Relaxed structures from a DFT study of Rh on Ru's site at the top of the slip by 1/3[-12-10] on (10-10) in Ru (P63/mmc)

They can include metastable forms and reference structures, such as a clean host or a free molecule. Learned potentials proposed many of the starting structures, and made any amorphous part.

A guest at one site (RhRu143), relaxed in r2SCAN with the slip held:
144
Lattice="5.4086 -8.5252 0 5.4086 8.5252 0 0.2704 0 21.2724" pbc="T T T"
Ru 5.408 -5.329 0.715
Ru 2.704 -1.066 0.715
Ru 5.409 -1.065 0.715
Ru 8.113 -1.066 0.715
Ru 2.704 3.197 0.715
Ru 5.409 3.196 0.715
Ru 8.113 3.197 0.715
Ru 5.408 7.46 0.715
Ru 4.057 -3.197 1.496
Ru 6.761 -3.197 1.496
Ru 1.351 1.066 1.497
Ru 4.057 1.066 1.497
Ru 6.762 1.066 1.494
Ru 9.464 1.066 1.495
Ru 4.057 5.328 1.496
Ru 6.761 5.328 1.496
Ru 4.057 -5.329 3.051
Ru 6.761 -5.328 3.051
Ru 1.352 -1.066 3.051
Ru 4.056 -1.066 3.051
Ru 6.76 -1.065 3.051
Ru 9.466 -1.065 3.051
Ru 4.056 3.198 3.051
Ru 6.76 3.196 3.051
Ru 5.411 -7.46 3.839
Ru 2.704 -3.196 3.833
Ru 5.409 -3.197 3.834
Ru 8.113 -3.198 3.833
Ru 2.704 1.066 3.83
Ru 5.406 1.066 3.84
Ru 8.114 1.066 3.832
Ru 5.409 5.328 3.834
Ru 5.408 -5.327 5.405
Ru 2.703 -1.062 5.405
Ru 5.41 -1.067 5.406
Ru 8.113 -1.066 5.403
Ru 2.703 3.194 5.405
Ru 5.41 3.199 5.406
Ru 8.113 3.197 5.403
Ru 5.408 7.459 5.405
Ru 4.057 -3.196 6.199
Ru 6.76 -3.196 6.201
Ru 1.346 1.066 6.2
Ru 4.065 1.066 6.191
Ru 6.76 1.066 6.2
Ru 9.466 1.066 6.202
Ru 4.057 5.327 6.199
Ru 6.76 5.328 6.201
Ru 4.055 -5.325 7.674
Ru 6.758 -5.314 7.676
Ru 1.35 -1.08 7.676
Ru 4.056 -1.071 7.676
Ru 6.765 -1.067 7.674
Ru 9.464 -1.069 7.674
Ru 4.056 3.203 7.676
Ru 6.765 3.198 7.674
Ru 5.402 -7.46 8.562
Ru 2.707 -3.201 8.567
Ru 5.405 -3.191 8.565
Ru 8.115 -3.193 8.567
Rh 2.702 1.066 8.567
Ru 5.418 1.066 8.564
Ru 8.114 1.066 8.562
Ru 5.405 5.322 8.565
Ru 4.326 -5.329 10.23
Ru 7.03 -5.332 10.229
Ru 1.622 -1.062 10.229
Ru 4.331 -1.077 10.235
Ru 7.029 -1.059 10.232
Ru 9.734 -1.065 10.23
Ru 4.331 3.209 10.235
Ru 7.029 3.19 10.232
Ru 5.677 -7.46 11.119
Ru 2.973 -3.199 11.122
Ru 5.682 -3.201 11.119
Ru 8.381 -3.195 11.122
Ru 2.979 1.066 11.128
Ru 5.675 1.066 11.12
Ru 8.384 1.066 11.121
Ru 5.682 5.333 11.119
Ru 5.679 -5.329 12.596
Ru 2.975 -1.068 12.596
Ru 5.679 -1.067 12.594
Ru 8.383 -1.066 12.595
Ru 2.975 3.2 12.596
Ru 5.679 3.198 12.594
Ru 8.383 3.197 12.595
Ru 5.679 7.46 12.596
Ru 4.327 -3.197 13.39
Ru 7.032 -3.198 13.391
Ru 1.624 1.066 13.388
Ru 4.325 1.066 13.389
Ru 7.03 1.066 13.391
Ru 9.735 1.066 13.391
Ru 4.327 5.328 13.39
Ru 7.032 5.329 13.391
Ru 4.327 -5.329 14.963
Ru 7.031 -5.329 14.963
Ru 1.622 -1.065 14.963
Ru 4.327 -1.065 14.963
Ru 7.031 -1.065 14.963
Ru 9.736 -1.065 14.963
Ru 4.327 3.196 14.963
Ru 7.031 3.197 14.963
Ru 5.678 -7.46 15.746
Ru 2.975 -3.197 15.745
Ru 5.679 -3.197 15.745
Ru 8.383 -3.197 15.745
Ru 2.974 1.066 15.746
Ru 5.68 1.066 15.746
Ru 8.383 1.066 15.745
Ru 5.679 5.328 15.745
Ru 5.679 -5.328 17.299
Ru 2.975 -1.066 17.3
Ru 5.679 -1.066 17.299
Ru 8.383 -1.066 17.3
Ru 2.975 3.197 17.3
Ru 5.679 3.197 17.299
Ru 8.383 3.197 17.3
Ru 5.679 7.459 17.299
Ru 4.327 -3.197 18.081
Ru 7.031 -3.197 18.081
Ru 1.622 1.066 18.081
Ru 4.327 1.066 18.081
Ru 7.031 1.066 18.081
Ru 9.736 1.066 18.081
Ru 4.327 5.328 18.081
Ru 7.031 5.328 18.081
Ru 4.327 -5.328 19.647
Ru 7.031 -5.328 19.647
Ru 1.623 -1.066 19.647
Ru 4.327 -1.066 19.647
Ru 7.031 -1.066 19.647
Ru 9.736 -1.066 19.647
Ru 4.327 3.197 19.647
Ru 7.031 3.197 19.647
Ru 5.679 -7.46 20.421
Ru 2.975 -3.197 20.422
Ru 5.679 -3.197 20.422
Ru 8.383 -3.197 20.422
Ru 2.975 1.066 20.422
Ru 5.678 1.066 20.422
Ru 8.383 1.066 20.423
Ru 5.679 5.328 20.422

A guest at one site (RhRu143), relaxed in r2SCAN with the slip held:
144
Lattice="5.4086 -8.5252 0 5.4086 8.5252 0 0.2704 0 21.2724" pbc="T T T"
Ru 5.408 -5.328 0.715
Ru 2.704 -1.066 0.714
Ru 5.409 -1.065 0.714
Ru 8.113 -1.065 0.714
Ru 2.704 3.197 0.715
Ru 5.41 3.197 0.712
Ru 8.112 3.197 0.713
Ru 5.409 7.459 0.714
Ru 4.056 -3.198 1.497
Ru 6.761 -3.197 1.494
Ru 1.352 1.066 1.494
Ru 4.057 1.067 1.498
Ru 6.761 1.067 1.496
Ru 9.465 1.067 1.497
Ru 4.057 5.327 1.498
Ru 6.761 5.327 1.496
Ru 6.761 -5.328 3.05
Ru 1.352 -1.065 3.049
Ru 6.761 -1.066 3.049
Ru 4.061 -5.328 3.057
Ru 4.056 -1.066 3.051
Ru 9.465 -1.066 3.051
Ru 4.051 3.197 3.058
Ru 6.761 3.197 3.05
Ru 5.409 -7.46 3.832
Ru 2.704 -3.197 3.833
Ru 5.409 -3.196 3.832
Ru 8.112 -3.196 3.831
Ru 2.704 1.064 3.831
Ru 5.409 1.065 3.833
Ru 8.113 1.066 3.833
Ru 5.409 5.329 3.833
Ru 5.406 -5.328 5.399
Ru 2.705 -1.065 5.403
Ru 5.408 -1.067 5.403
Ru 8.113 -1.067 5.403
Ru 2.708 3.197 5.397
Ru 5.41 3.197 5.407
Ru 8.111 3.197 5.406
Ru 5.408 7.461 5.403
Ru 4.058 -3.198 6.2
Ru 6.761 -3.184 6.197
Ru 1.352 1.053 6.197
Ru 4.055 1.066 6.199
Ru 6.761 1.066 6.198
Ru 9.466 1.067 6.2
Ru 4.055 5.328 6.199
Ru 6.761 5.327 6.198
Ru 4.056 -5.328 7.68
Rh 6.761 -5.328 7.689
Ru 1.353 -1.069 7.672
Ru 4.057 -1.065 7.675
Ru 6.761 -1.062 7.672
Ru 9.465 -1.066 7.675
Ru 4.054 3.197 7.68
Ru 6.76 3.197 7.675
Ru 5.403 -7.481 8.568
Ru 2.704 -3.198 8.561
Ru 5.403 -3.175 8.568
Ru 8.118 -3.174 8.569
Ru 2.71 1.042 8.569
Ru 5.409 1.065 8.563
Ru 8.112 1.067 8.561
Ru 5.409 5.329 8.563
Ru 4.329 -5.328 10.232
Ru 1.621 -1.07 10.23
Ru 4.328 -1.069 10.229
Ru 7.03 -1.061 10.23
Ru 9.736 -1.062 10.229
Ru 4.323 3.197 10.233
Ru 7.031 3.197 10.23
Ru 7.033 -5.328 10.258
Ru 5.68 -7.457 11.121
Ru 2.975 -3.198 11.121
Ru 5.68 -3.199 11.121
Ru 8.384 -3.196 11.122
Ru 2.975 1.065 11.122
Ru 5.678 1.066 11.121
Ru 8.383 1.067 11.121
Ru 5.678 5.328 11.121
Ru 5.679 -5.328 12.595
Ru 2.975 -1.066 12.594
Ru 5.679 -1.066 12.595
Ru 8.383 -1.065 12.594
Ru 2.975 3.197 12.59
Ru 5.679 3.197 12.596
Ru 8.384 3.197 12.596
Ru 5.679 7.46 12.595
Ru 4.327 -3.197 13.391
Ru 7.032 -3.196 13.391
Ru 1.623 1.064 13.391
Ru 4.327 1.066 13.391
Ru 7.031 1.065 13.39
Ru 9.735 1.066 13.391
Ru 4.327 5.328 13.391
Ru 7.031 5.328 13.39
Ru 4.326 -5.328 14.965
Ru 7.031 -5.328 14.963
Ru 1.623 -1.066 14.963
Ru 4.327 -1.066 14.963
Ru 7.031 -1.065 14.963
Ru 9.735 -1.066 14.963
Ru 4.328 3.197 14.966
Ru 7.031 3.197 14.964
Ru 5.679 -7.46 15.745
Ru 2.975 -3.197 15.746
Ru 5.679 -3.197 15.745
Ru 8.383 -3.197 15.746
Ru 2.975 1.066 15.746
Ru 5.679 1.065 15.746
Ru 8.383 1.065 15.746
Ru 5.679 5.329 15.746
Ru 5.679 -5.328 17.299
Ru 2.974 -1.066 17.299
Ru 5.679 -1.066 17.299
Ru 8.383 -1.066 17.299
Ru 2.975 3.197 17.299
Ru 5.679 3.197 17.298
Ru 8.383 3.197 17.299
Ru 5.679 7.46 17.299
Ru 4.327 -3.197 18.081
Ru 7.031 -3.197 18.081
Ru 1.623 1.066 18.081
Ru 4.327 1.066 18.081
Ru 7.031 1.066 18.081
Ru 9.735 1.066 18.081
Ru 4.327 5.328 18.081
Ru 7.031 5.328 18.081
Ru 4.327 -5.328 19.647
Ru 7.031 -5.328 19.648
Ru 1.623 -1.065 19.647
Ru 4.327 -1.066 19.647
Ru 7.031 -1.066 19.647
Ru 9.735 -1.066 19.647
Ru 4.327 3.197 19.647
Ru 7.031 3.197 19.649
Ru 5.679 -7.46 20.421
Ru 2.975 -3.197 20.421
Ru 5.679 -3.197 20.421
Ru 8.384 -3.197 20.421
Ru 2.975 1.066 20.421
Ru 5.678 1.065 20.421
Ru 8.384 1.065 20.421
Ru 5.678 5.329 20.421

A guest at one site (RhRu143), relaxed in r2SCAN with the slip held:
144
Lattice="5.4086 -8.5252 0 5.4086 8.5252 0 0.2704 0 21.2724" pbc="T T T"
Ru 5.409 -5.328 0.715
Ru 2.704 -1.066 0.715
Ru 5.408 -1.065 0.715
Ru 8.113 -1.065 0.715
Ru 2.704 3.197 0.715
Ru 5.408 3.197 0.715
Ru 8.113 3.196 0.715
Ru 5.409 7.459 0.715
Ru 4.056 -3.197 1.496
Ru 6.761 -3.198 1.496
Ru 1.352 1.066 1.495
Ru 4.054 1.066 1.501
Ru 6.761 1.066 1.497
Ru 9.467 1.066 1.501
Ru 4.056 5.328 1.496
Ru 6.761 5.329 1.496
Ru 4.057 -1.067 3.05
Ru 6.761 -1.067 3.049
Ru 4.057 3.198 3.05
Ru 6.761 3.198 3.049
Ru 4.055 -5.327 3.05
Ru 6.761 -5.329 3.051
Ru 1.352 -1.065 3.051
Ru 9.464 -1.067 3.05
Ru 5.401 -7.46 3.828
Ru 2.706 -3.198 3.832
Ru 5.407 -3.196 3.833
Ru 8.115 -3.196 3.832
Ru 2.711 1.066 3.829
Ru 5.409 1.066 3.834
Ru 8.113 1.066 3.834
Ru 5.407 5.328 3.833
Ru 5.406 -5.316 5.403
Ru 2.707 -1.079 5.403
Ru 5.409 -1.066 5.406
Ru 8.112 -1.066 5.406
Ru 2.707 3.21 5.403
Ru 5.409 3.197 5.406
Ru 8.112 3.197 5.406
Ru 5.406 7.447 5.403
Ru 4.056 -3.197 6.199
Ru 6.76 -3.192 6.199
Rh 1.352 1.066 6.187
Ru 4.062 1.066 6.198
Ru 6.761 1.066 6.202
Ru 9.46 1.066 6.199
Ru 4.056 5.328 6.199
Ru 6.76 5.323 6.199
Ru 4.057 -5.329 7.676
Ru 6.761 -5.317 7.677
Ru 1.353 -1.077 7.677
Ru 4.056 -1.065 7.675
Ru 6.761 -1.066 7.677
Ru 9.465 -1.065 7.676
Ru 4.056 3.196 7.675
Ru 6.761 3.197 7.677
Ru 5.423 -7.46 8.572
Ru 2.7 -3.194 8.566
Ru 5.41 -3.2 8.564
Ru 8.108 -3.2 8.566
Ru 2.695 1.066 8.57
Ru 5.409 1.066 8.565
Ru 8.113 1.066 8.567
Ru 5.41 5.332 8.564
Ru 4.326 -5.327 10.233
Ru 7.031 -5.326 10.234
Ru 1.623 -1.068 10.234
Ru 4.327 -1.068 10.232
Ru 7.032 -1.068 10.232
Ru 9.734 -1.067 10.233
Ru 4.327 3.199 10.232
Ru 7.032 3.199 10.232
Ru 5.675 -7.46 11.121
Ru 2.976 -3.198 11.122
Ru 5.679 -3.197 11.123
Ru 8.384 -3.196 11.122
Ru 2.977 1.066 11.115
Ru 5.68 1.066 11.12
Ru 8.382 1.066 11.121
Ru 5.679 5.328 11.123
Ru 5.679 -5.329 12.595
Ru 2.975 -1.064 12.593
Ru 5.679 -1.065 12.595
Ru 8.384 -1.065 12.596
Ru 2.975 3.196 12.593
Ru 5.679 3.196 12.595
Ru 8.384 3.197 12.596
Ru 5.679 7.46 12.595
Ru 4.327 -3.197 13.391
Ru 7.031 -3.197 13.39
Ru 1.622 1.066 13.389
Ru 4.327 1.066 13.39
Ru 7.031 1.066 13.391
Ru 9.735 1.066 13.391
Ru 4.327 5.328 13.391
Ru 7.031 5.328 13.39
Ru 4.327 -5.328 14.964
Ru 7.031 -5.328 14.963
Ru 1.623 -1.066 14.963
Ru 4.327 -1.066 14.964
Ru 7.031 -1.066 14.964
Ru 9.735 -1.066 14.964
Ru 4.327 3.197 14.964
Ru 7.031 3.197 14.964
Ru 5.679 -7.46 15.745
Ru 2.975 -3.197 15.746
Ru 5.679 -3.197 15.746
Ru 8.383 -3.197 15.746
Ru 2.975 1.066 15.745
Ru 5.679 1.066 15.745
Ru 8.383 1.066 15.745
Ru 5.679 5.328 15.746
Ru 5.679 -5.328 17.299
Ru 2.975 -1.066 17.299
Ru 5.679 -1.066 17.299
Ru 8.383 -1.066 17.299
Ru 2.975 3.197 17.299
Ru 5.679 3.197 17.299
Ru 8.383 3.197 17.299
Ru 5.679 7.46 17.299
Ru 4.327 -3.197 18.081
Ru 7.031 -3.197 18.081
Ru 1.623 1.066 18.081
Ru 4.326 1.066 18.08
Ru 7.031 1.066 18.082
Ru 9.736 1.066 18.081
Ru 4.327 5.328 18.081
Ru 7.031 5.328 18.081
Ru 4.327 -5.329 19.647
Ru 7.031 -5.328 19.647
Ru 1.623 -1.065 19.647
Ru 4.327 -1.065 19.647
Ru 7.031 -1.066 19.647
Ru 9.735 -1.065 19.647
Ru 4.327 3.196 19.647
Ru 7.031 3.198 19.647
Ru 5.679 -7.46 20.422
Ru 2.975 -3.197 20.421
Ru 5.679 -3.197 20.421
Ru 8.383 -3.197 20.421
Ru 2.975 1.066 20.422
Ru 5.681 1.066 20.42
Ru 8.382 1.066 20.42
Ru 5.679 5.328 20.421

A guest at one site (RhRu143), relaxed in r2SCAN with the slip held:
144
Lattice="5.4086 -8.5252 0 5.4086 8.5252 0 0.2704 0 21.2724" pbc="T T T"
Ru 5.404 -5.328 0.719
Ru 2.704 -1.07 0.715
Ru 5.409 -1.066 0.718
Ru 8.113 -1.061 0.715
Rh 2.704 3.197 0.714
Ru 5.413 3.197 0.719
Ru 8.113 3.197 0.715
Ru 5.409 7.459 0.718
Ru 4.055 -3.197 1.497
Ru 6.759 -3.185 1.498
Ru 1.351 1.054 1.498
Ru 4.058 1.054 1.498
Ru 6.762 1.066 1.497
Ru 9.464 1.066 1.497
Ru 4.058 5.34 1.498
Ru 6.762 5.328 1.497
Ru 4.056 -5.328 3.05
Ru 6.755 -5.328 3.055
Ru 1.351 -1.067 3.051
Ru 4.058 -1.067 3.051
Ru 6.76 -1.065 3.051
Ru 9.466 -1.065 3.051
Ru 4.062 3.197 3.055
Ru 6.761 3.197 3.05
Ru 5.408 -7.46 3.833
Ru 2.704 -3.196 3.835
Ru 5.408 -3.196 3.833
Ru 8.113 -3.198 3.833
Ru 2.704 1.067 3.833
Ru 5.409 1.065 3.833
Ru 8.113 1.065 3.835
Ru 5.409 5.329 3.833
Ru 5.411 -5.328 5.4
Ru 2.704 -1.065 5.406
Ru 5.409 -1.066 5.406
Ru 8.113 -1.066 5.406
Ru 2.704 3.197 5.408
Ru 5.406 3.197 5.4
Ru 8.113 3.197 5.406
Ru 5.409 7.459 5.406
Ru 4.057 -3.197 6.201
Ru 6.761 -3.197 6.201
Ru 1.352 1.065 6.201
Ru 4.056 1.065 6.201
Ru 6.76 1.066 6.201
Ru 9.466 1.066 6.201
Ru 4.056 5.329 6.201
Ru 6.76 5.328 6.201
Ru 4.057 -5.328 7.676
Ru 6.76 -5.328 7.674
Ru 1.352 -1.066 7.676
Ru 4.057 -1.066 7.676
Ru 6.76 -1.066 7.676
Ru 9.465 -1.066 7.676
Ru 4.058 3.197 7.674
Ru 6.76 3.197 7.676
Ru 5.408 -7.459 8.564
Ru 2.704 -3.197 8.564
Ru 5.408 -3.198 8.564
Ru 8.113 -3.198 8.564
Ru 2.704 1.066 8.564
Ru 5.409 1.066 8.564
Ru 8.113 1.065 8.564
Ru 5.409 5.328 8.564
Ru 4.327 -5.328 10.232
Ru 7.031 -5.328 10.231
Ru 1.623 -1.066 10.231
Ru 4.327 -1.066 10.232
Ru 7.031 -1.066 10.231
Ru 9.735 -1.066 10.232
Ru 4.326 3.197 10.231
Ru 7.031 3.197 10.231
Ru 5.679 -7.46 11.121
Ru 2.975 -3.197 11.121
Ru 5.679 -3.197 11.121
Ru 8.383 -3.197 11.121
Ru 2.975 1.066 11.121
Ru 5.679 1.066 11.121
Ru 8.383 1.066 11.121
Ru 5.679 5.328 11.121
Ru 5.679 -5.328 12.594
Ru 2.975 -1.066 12.595
Ru 5.679 -1.066 12.594
Ru 8.383 -1.066 12.595
Ru 2.975 3.197 12.595
Ru 5.679 3.197 12.594
Ru 8.383 3.197 12.596
Ru 5.679 7.459 12.594
Ru 4.327 -3.197 13.39
Ru 7.031 -3.197 13.39
Ru 1.623 1.066 13.39
Ru 4.327 1.066 13.39
Ru 7.031 1.065 13.39
Ru 9.736 1.066 13.39
Ru 4.327 5.328 13.39
Ru 7.031 5.328 13.39
Ru 4.326 -5.328 14.962
Ru 7.032 -5.328 14.963
Ru 1.622 -1.066 14.963
Ru 4.327 -1.066 14.963
Ru 7.031 -1.065 14.963
Ru 9.736 -1.065 14.963
Ru 4.326 3.197 14.963
Ru 7.032 3.197 14.962
Ru 5.679 -7.459 15.746
Ru 2.975 -3.198 15.745
Ru 5.679 -3.198 15.746
Ru 8.383 -3.197 15.744
Ru 2.975 1.065 15.744
Ru 5.679 1.066 15.746
Ru 8.383 1.067 15.745
Ru 5.679 5.328 15.746
Ru 5.682 -5.328 17.304
Ru 2.975 -1.065 17.298
Ru 5.679 -1.066 17.299
Ru 8.383 -1.066 17.298
Ru 2.975 3.197 17.298
Ru 5.676 3.197 17.304
Ru 8.383 3.197 17.299
Ru 5.679 7.46 17.299
Ru 4.327 -3.197 18.081
Ru 7.031 -3.196 18.079
Ru 1.622 1.065 18.079
Ru 4.327 1.065 18.079
Ru 7.031 1.065 18.081
Ru 9.736 1.065 18.081
Ru 4.327 5.329 18.079
Ru 7.031 5.329 18.081
Ru 4.325 -5.328 19.647
Ru 7.031 -5.328 19.641
Ru 1.623 -1.066 19.645
Ru 4.327 -1.067 19.645
Ru 7.031 -1.065 19.645
Ru 9.735 -1.065 19.645
Ru 4.327 3.197 19.641
Ru 7.033 3.197 19.647
Ru 5.679 -7.46 20.422
Ru 2.975 -3.196 20.42
Ru 5.679 -3.197 20.422
Ru 8.383 -3.185 20.418
Ru 2.975 1.054 20.418
Ru 5.679 1.065 20.422
Ru 8.383 1.065 20.42
Ru 5.679 5.328 20.422

A guest at one site (RhRu143), relaxed in r2SCAN with the slip held:
144
Lattice="5.4086 -8.5252 0 5.4086 8.5252 0 0.2704 0 21.2724" pbc="T T T"
Ru 5.403 -5.328 0.72
Ru 2.705 -1.066 0.716
Ru 5.407 -1.065 0.716
Ru 8.114 -1.065 0.716
Ru 2.709 3.197 0.72
Ru 5.409 3.197 0.715
Ru 8.112 3.197 0.715
Ru 5.407 7.459 0.716
Ru 4.056 -3.196 1.497
Ru 6.761 -3.198 1.497
Ru 1.352 1.067 1.497
Ru 4.057 1.065 1.497
Ru 6.761 1.065 1.499
Ru 9.464 1.065 1.497
Ru 4.057 5.329 1.497
Ru 6.761 5.329 1.499
Ru 4.059 -5.328 3.046
Ru 4.054 3.197 3.045
Ru 6.761 -5.328 3.053
Ru 1.352 -1.065 3.051
Ru 4.056 -1.066 3.05
Ru 6.761 -1.067 3.051
Ru 9.465 -1.066 3.05
Ru 6.761 3.197 3.05
Ru 5.409 -7.46 3.833
Ru 2.705 -3.197 3.833
Ru 5.409 -3.196 3.833
Ru 8.113 -3.197 3.833
Ru 2.704 1.065 3.833
Ru 5.408 1.066 3.833
Ru 8.114 1.066 3.833
Ru 5.408 5.328 3.833
Ru 5.408 -5.328 5.405
Ru 2.704 -1.066 5.406
Ru 5.409 -1.066 5.406
Ru 8.112 -1.065 5.406
Ru 2.705 3.197 5.405
Ru 5.41 3.197 5.407
Ru 8.111 3.197 5.407
Ru 5.409 7.459 5.406
Ru 4.056 -3.197 6.202
Ru 6.761 -3.197 6.202
Ru 1.352 1.066 6.202
Ru 4.056 1.066 6.202
Ru 6.761 1.065 6.201
Ru 9.465 1.066 6.202
Ru 4.056 5.328 6.202
Ru 6.761 5.329 6.201
Ru 4.057 -5.328 7.675
Ru 6.761 -5.328 7.675
Ru 1.352 -1.066 7.675
Ru 4.056 -1.066 7.675
Ru 6.761 -1.066 7.675
Ru 9.465 -1.066 7.675
Ru 4.056 3.197 7.675
Ru 6.761 3.197 7.675
Ru 5.409 -7.46 8.564
Ru 2.704 -3.197 8.565
Ru 5.409 -3.197 8.564
Ru 8.113 -3.197 8.564
Ru 2.704 1.066 8.564
Ru 5.409 1.065 8.564
Ru 8.113 1.065 8.565
Ru 5.409 5.329 8.564
Ru 4.327 -5.328 10.232
Ru 7.031 -5.328 10.232
Ru 1.623 -1.065 10.232
Ru 4.327 -1.066 10.231
Ru 7.031 -1.066 10.232
Ru 9.735 -1.066 10.231
Ru 4.327 3.197 10.231
Ru 7.031 3.197 10.233
Ru 5.678 -7.459 11.121
Ru 2.975 -3.196 11.121
Ru 5.678 -3.197 11.121
Ru 8.384 -3.197 11.121
Ru 2.975 1.066 11.121
Ru 5.679 1.065 11.12
Ru 8.384 1.065 11.121
Ru 5.679 5.329 11.12
Ru 5.679 -5.328 12.595
Ru 2.975 -1.066 12.594
Ru 5.679 -1.066 12.594
Ru 8.383 -1.066 12.594
Ru 2.975 3.197 12.595
Ru 5.681 3.197 12.593
Ru 8.381 3.197 12.593
Ru 5.679 7.459 12.594
Ru 4.327 -3.198 13.391
Ru 7.031 -3.197 13.388
Ru 1.623 1.066 13.388
Ru 4.327 1.066 13.391
Ru 7.031 1.066 13.39
Ru 9.735 1.066 13.391
Ru 4.327 5.327 13.391
Ru 7.031 5.328 13.39
Ru 4.33 -5.328 14.968
Ru 7.031 -5.328 14.963
Ru 1.623 -1.065 14.962
Ru 4.327 -1.066 14.963
Ru 7.031 -1.066 14.962
Ru 9.735 -1.066 14.963
Ru 4.324 3.197 14.968
Ru 7.031 3.197 14.962
Ru 5.679 -7.461 15.744
Ru 2.975 -3.196 15.745
Ru 5.679 -3.196 15.744
Ru 8.383 -3.196 15.744
Ru 2.975 1.064 15.744
Ru 5.679 1.065 15.745
Ru 8.383 1.065 15.745
Ru 5.679 5.329 15.745
Ru 5.678 -5.328 17.292
Ru 2.975 -1.066 17.298
Ru 5.679 -1.065 17.298
Ru 8.383 -1.065 17.298
Ru 2.976 3.197 17.292
Ru 5.681 3.197 17.299
Ru 8.382 3.197 17.299
Ru 5.679 7.459 17.298
Ru 4.328 -3.197 18.081
Ru 7.031 -3.184 18.078
Ru 1.623 1.053 18.078
Ru 4.326 1.066 18.081
Ru 7.031 1.065 18.08
Ru 9.736 1.066 18.081
Ru 4.326 5.328 18.081
Ru 7.031 5.329 18.08
Rh 7.031 -5.328 19.647
Ru 1.623 -1.07 19.647
Ru 4.327 -1.066 19.65
Ru 7.031 -1.061 19.647
Ru 9.735 -1.066 19.65
Ru 7.031 3.197 19.647
Ru 4.323 -5.328 19.651
Ru 4.331 3.197 19.651
Ru 5.677 -7.472 20.423
Ru 2.974 -3.197 20.421
Ru 5.677 -3.185 20.423
Ru 8.385 -3.184 20.423
Ru 2.976 1.053 20.423
Ru 5.68 1.066 20.421
Ru 8.382 1.066 20.421
Ru 5.68 5.328 20.421
